Relaxed surfaces of DyIn3O6 (I212121)

Miller indices refer to the conventional cell with roughly a = 10.3 Å, b = 10.3 Å, c = 10.3 Å. A slab's termination, or an adsorbate's site, needn't be the most stable one. Unless it was free, the lattice is the bulk crystal's, which may come from another functional.

A (111) slab (16 Dy, 48 In and 96 O atoms), relaxed in r2SCAN with the first 74 atoms held:
160
Lattice="14.5208 0 0 7.2596 12.5937 0 0 0 26.3728" pbc="T T F"
O 6.929 0.192 10.877
O 11.002 6.026 10.901
O 3.878 6.566 10.945
O 12.578 3.472 11.028
O 3.965 0.01 11.135
O 5.3 9.182 11.051
O 14.275 6.397 11.185
O 16.495 9.216 11.18
O 12.835 9.642 11.208
In 8.819 1.232 11.488
In 3.873 4.371 11.501
Dy 9.076 7.126 11.519
In 16.337 7.09 11.494
In 12.477 7.512 11.511
Dy 14.775 10.674 11.492
In 7.222 4.215 11.688
In 14.523 4.27 11.677
In 10.89 10.521 11.742
In 18.191 10.513 11.687
In 2.075 0.934 11.909
Dy 12.707 1.337 11.878
In 5.447 1.373 11.903
Dy 10.638 4.085 11.906
In 5.676 7.247 11.886
In 7.02 10.389 11.896
O 14.808 2.111 12.181
O 8.916 11.37 12.222
O 19.889 11.751 12.199
O 16.497 5.007 12.317
O 16.535 11.881 12.304
O 10.595 8.475 12.376
O 10.606 1.883 12.505
O 3.574 2.469 12.48
O 7.558 8.385 12.503
O 7.32 2.284 12.742
O 5.524 5.113 12.683
O 8.878 5.255 12.77
O 12.853 7.374 13.614
O 16.179 7.507 13.602
O 14.411 10.379 13.657
O 14.189 4.396 13.843
O 18.262 10.23 13.868
O 11.138 10.77 13.911
O 5.3 0.793 14.017
O 5.318 7.676 13.994
O 1.975 0.827 14.147
O 11.225 4.214 14.101
O 12.836 1.252 14.175
O 7.015 10.601 14.151
Dy 14.776 2.285 14.458
In 16.079 5.436 14.454
In 11.133 8.575 14.468
In 9.076 11.294 14.46
Dy 16.337 11.33 14.486
In 19.737 11.716 14.477
In 7.262 8.474 14.644
In 3.671 2.123 14.653
In 10.891 2.132 14.708
In 14.482 8.419 14.654
Dy 5.447 5.541 14.844
In 7.021 1.999 14.862
In 9.335 5.138 14.876
In 12.707 5.577 14.869
Dy 17.899 8.289 14.872
In 12.937 11.451 14.853
O 7.547 6.315 15.148
O 8.917 2.981 15.188
O 5.369 3.361 15.165
O 10.596 0.085 15.342
O 2.015 3.492 15.27
O 9.237 9.211 15.283
O 10.834 6.673 15.446
O 17.867 6.087 15.472
O 14.818 12.589 15.469
O 14.468 2.01 7.711
O 19.948 11.61 7.711
O 8.93 11.578 7.776
O 3.8 1.956 8.027
O 7.107 2.314 8.134
O 11.028 2.276 8.084
O 5.519 5.396 8.078
O 7.017 8.545 8.118
O 9.189 5.05 8.186
O 12.576 5.02 8.192
O 12.716 11.864 8.216
O 18.398 8.372 8.261
In 14.443 0.011 8.496
In 9.109 2.949 8.548
In 5.24 3.34 8.548
Dy 7.439 6.443 8.472
In 11.193 0.195 8.64
Dy 1.796 2.818 8.574
In 8.716 9.697 8.73
In 7.15 0.259 8.755
In 12.935 2.999 8.812
In 10.913 6.16 8.777
In 3.739 6.362 8.824
Dy 10.658 12.512 8.83
In 19.956 9.789 8.852
In 14.192 6.108 9.037
In 16.675 9.267 9.034
Dy 12.723 9.777 8.97
O 16.081 7.1 9.114
O 12.603 7.59 9.074
O 14.883 10.336 9.127
O 9.149 0.73 9.291
O 9.345 7.636 9.27
O 3.297 4.359 9.381
O 14.871 4.171 9.563
O 10.646 10.262 9.569
O 18.045 10.877 9.563
O 12.852 0.945 9.733
O 1.699 1.087 9.815
O 7.235 10.766 9.83
O 7.146 6.174 10.627
O 5.606 3.189 10.653
O 8.916 3.291 10.659
O 14.569 6.49 15.695
O 12.792 9.32 15.702
O 16.129 9.453 15.719
O 8.928 11.692 16.535
O 20.141 11.691 16.549
O 14.481 1.965 16.602
O 3.739 1.819 16.816
O 11.128 2.416 16.837
O 6.904 8.532 16.769
O 12.455 5 16.992
O 18.526 8.313 17.111
O 12.681 11.896 17.058
O 9.218 4.93 17.24
O 5.649 5.494 17.214
O 6.919 2.268 17.3
In 9.071 2.821 17.334
In 5.119 3.381 17.336
Dy 7.587 6.513 17.363
In 11.153 0.202 17.52
In 8.851 9.631 17.498
Dy 1.784 2.92 17.602
In 18.005 6.285 17.608
In 10.971 6.447 17.567
In 14.648 12.549 17.58
In 12.994 3.003 17.712
In 19.982 9.883 17.658
In 14.479 0.045 17.82
In 14.32 6.187 17.811
In 16.57 9.379 17.826
Dy 10.541 12.426 17.758
Dy 12.752 9.663 17.867
O 9.171 0.878 18.125
O 9.341 7.611 18.105
O 3.433 4.319 18.24
O 16.163 7.272 18.18
O 14.816 10.501 18.246
O 18.101 10.766 18.224
O 12.716 7.477 18.257
O 10.737 10.283 18.276
O 14.669 4.23 18.376
O 12.761 1.09 18.624
O 7.235 10.596 18.572
O 1.693 1.009 18.654

A (001) slab (8 Dy, 24 In and 48 O atoms), relaxed in r2SCAN with the first 32 atoms held:
80
Lattice="10.2672 0 0 0 10.2902 0 0 0 25.6083" pbc="T T F"
O 9.108 1.202 11.173
O 6.293 9.089 11.173
O 4.005 3.86 11.256
O 1.129 6.43 11.256
O 3.572 1.099 11.591
O 8.642 4.027 11.582
O 6.759 6.263 11.582
O 1.561 9.191 11.591
O 6.345 1.583 11.675
O 1.27 3.58 11.69
O 3.863 6.711 11.69
O 9.056 8.707 11.675
In 7.7 0 12.439
In 2.567 5.145 12.479
In 4.792 2.573 12.804
Dy 9.909 2.573 12.804
In 0.341 7.718 12.804
Dy 5.492 7.718 12.804
In 2.567 0 13.129
In 7.7 5.145 13.169
O 1.27 1.566 13.918
O 6.345 3.562 13.933
O 9.056 6.728 13.933
O 3.863 8.725 13.918
O 8.642 1.118 14.026
O 3.572 4.046 14.017
O 1.561 6.244 14.017
O 6.759 9.172 14.026
O 4.005 1.285 14.352
O 9.108 3.943 14.435
O 6.293 6.347 14.435
O 1.129 9.005 14.352
O 1.42 9.416 6.922
In 0.463 7.75 7.766
Dy 0.312 2.169 7.925
O 9.618 5.96 7.992
In 2.804 10.169 8.184
In 7.805 5.203 8.408
O 1.6 3.548 8.724
O 3.914 1.49 8.786
O 9.089 3.33 8.762
O 1.867 6.67 8.773
O 6.605 6.865 8.771
O 9.37 8.938 8.77
O 7.018 0.489 9.135
O 6.435 3.958 9.249
O 1.202 0.897 9.346
O 3.937 8.994 9.425
In 7.425 8.667 9.477
Dy 0.37 4.933 9.877
In 5.168 0.389 10.202
In 7.65 2.465 10.205
In 2.681 2.504 10.26
Dy 5.331 5.561 10.263
In 2.595 7.744 10.396
In 10.207 9.919 10.434
In 2.539 2.599 15.212
In 5.194 4.774 15.174
Dy 10.07 0.416 15.345
In 2.452 7.649 15.348
In 10.233 5.534 15.407
In 7.751 7.61 15.404
Dy 4.764 10.079 15.731
In 7.976 3.522 16.131
O 1.197 3.849 16.183
O 3.931 6.042 16.263
O 8.965 9.103 16.359
O 8.383 5.634 16.473
O 3.266 1.525 16.835
O 8.796 1.72 16.837
O 6.031 3.793 16.838
O 1.219 6.635 16.822
O 6.312 8.475 16.846
O 3.533 8.693 16.884
In 7.596 0.058 17.2
In 2.33 5.024 17.424
O 5.782 0.815 17.616
Dy 4.822 7.314 17.684
In 4.671 2.605 17.842
O 3.714 4.271 18.686

A (101) slab (8 Dy, 24 In and 48 O atoms), relaxed in r2SCAN with the first 33 atoms held:
80
Lattice="8.8986 0 0 -2.9755 8.3864 0 0 0 28.6275" pbc="T T F"
Dy 4.217 2.868 11.555
O 6.382 3.333 11.632
In -1.71 7.075 11.555
O 1.94 2.924 11.717
O -0.527 5.275 11.741
Dy 7.212 1.191 11.774
In 4.229 6.44 13.142
O -0.735 8.287 13.053
O 1.951 6.289 13.184
O -0.439 2.3 13.297
In 7.375 4.253 13.366
In 1.437 8.378 13.405
O 6.332 6.186 13.454
In 1.666 1.966 13.63
O 6.592 0.073 13.689
O 3.903 2.109 13.677
In -1.315 7.213 14.939
O 6.321 3.24 15.003
O 3.901 5.441 15.007
O -0.474 5.137 15.089
Dy 7.593 1.361 15.189
In 1.646 5.54 15.189
O 1.974 3.408 15.289
O 0.89 0.791 15.375
In 4.212 3.31 15.44
O 0.798 7.633 15.371
In 7.169 4.364 16.748
O 6.555 6.52 16.701
O 3.738 8.374 16.689
O 3.662 1.787 16.924
In 1.493 2.123 17.012
In 4.39 6.292 16.973
O -0.711 2.492 17.081
O 0.889 1.351 7.769
O 0.245 7.187 7.821
Dy 1.707 5.582 7.938
O 5.519 1.076 7.957
In 4.909 3.107 8.033
O 6.951 3.414 8.047
O 3.821 4.849 8.028
In 7.656 1.339 8.087
O 5.05 7.65 8.139
In -1.734 7.646 8.266
O 0.849 4.25 9.321
In 4.212 0.147 9.399
O 3.601 2.322 9.478
O 6.653 5.953 9.649
In 1.468 2.129 9.683
In 4.513 6.287 9.66
O 2.31 6.647 9.695
In -1.27 4.107 9.963
O 2.114 0.051 10.107
O -0.626 1.987 10.051
Dy 1.653 5.137 11.324
O 5.023 0.712 11.364
O 3.924 5.072 11.434
O 5.098 7.581 11.359
O 2.244 6.063 17.24
In 1.647 8.259 17.203
O 5.034 4.208 17.345
Dy 7.58 0.981 18.626
O -0.843 4.971 18.615
O 0.96 0.87 18.706
O 2.148 3.42 18.674
Dy -1.72 7.064 18.835
In 4.195 2.879 18.869
O 4.885 7.149 18.903
O 0.465 7.485 18.901
O 5.407 1.133 18.997
Dy 1.311 5.401 19.231
O 5.148 4.045 20.346
In 1.19 2.323 20.364
In 4.414 0.074 20.494
O 7.92 2.126 20.46
In 7.374 4.167 20.552
In 4.621 6.033 20.641
O 2.622 6.719 20.724
O 3.147 1.646 20.754
O -2.198 6.214 20.892
O 0.593 4.256 20.979

A (110) slab (8 Dy, 24 In and 48 O atoms), relaxed in r2SCAN with the first 33 atoms held:
80
Lattice="8.8986 0 0 -2.9742 8.3868 0 0 0 28.6617" pbc="T T F"
In 7.642 1.335 11.546
In 1.682 5.496 11.546
O 6.865 3.433 11.693
O 3.791 4.973 11.734
O 4.942 7.585 11.669
Dy -1.68 7.473 11.799
O 0.85 4.2 13.034
Dy 4.289 0.113 13.143
O 3.669 2.33 13.156
O 6.608 5.908 13.335
In 1.489 2.124 13.369
In 4.442 6.258 13.397
O 2.301 6.555 13.471
O 8.216 1.865 13.623
In -1.262 4.034 13.613
O 2.109 0.006 13.724
In 1.698 5.086 14.938
O 5.083 7.599 15.022
O 5.149 0.754 15.07
O 3.954 4.978 15.115
In 4.282 2.863 15.18
O 6.385 3.261 15.244
In -1.677 7.024 15.18
O 2.004 2.975 15.29
O -0.421 5.201 15.338
In 7.241 1.171 15.421
O -0.658 8.247 16.636
O 2.027 6.237 16.736
In 4.265 6.416 16.746
O -0.475 2.23 16.888
In -1.471 4.149 16.963
O 6.374 6.073 17.025
In 1.545 8.371 16.99
O 2.358 3.624 7.842
O -0.909 4.995 7.764
O 0.86 0.779 7.935
In 7.622 0.723 7.967
O 5.561 1.155 7.957
In -1.637 7.051 8.038
O 5.05 7.095 7.952
In 4.219 2.762 8.068
O 0.431 7.369 8.064
In 1.16 5.362 8.232
O 5.254 4.049 9.33
In 1.302 2.236 9.421
O 7.921 2.081 9.516
O 2.489 6.43 9.609
In 1.481 8.31 9.634
In -1.459 4.182 9.671
O 3.397 1.82 9.797
Dy 4.63 6.132 9.91
O -1.995 6.252 10.022
O 0.721 4.246 10.059
Dy 4.686 2.987 11.324
O 5.533 0.87 11.388
O 0.983 1.318 11.382
O 0.491 7.29 11.363
Dy 1.728 1.948 17.2
O 4.032 2.123 17.244
O 6.689 0.074 17.351
O 3.94 5.42 18.604
Dy -1.296 7.136 18.586
O -0.386 5.05 18.703
In 7.637 1.287 18.84
O 6.514 3.098 18.784
In 1.72 5.493 18.814
O 2.069 3.363 18.948
O 0.895 7.602 18.87
O 0.793 0.777 18.98
Dy 4.317 3.243 19.248
O 6.857 0.056 20.36
O -2.299 6.499 20.392
In 1.525 2.026 20.537
Dy 7.267 4.325 20.502
In 4.498 6.308 20.513
In 1.836 8.223 20.605
O 3.551 1.511 20.673
O 2.322 6.202 20.835
O -0.252 2.733 21.033
O 5.119 4.302 20.971
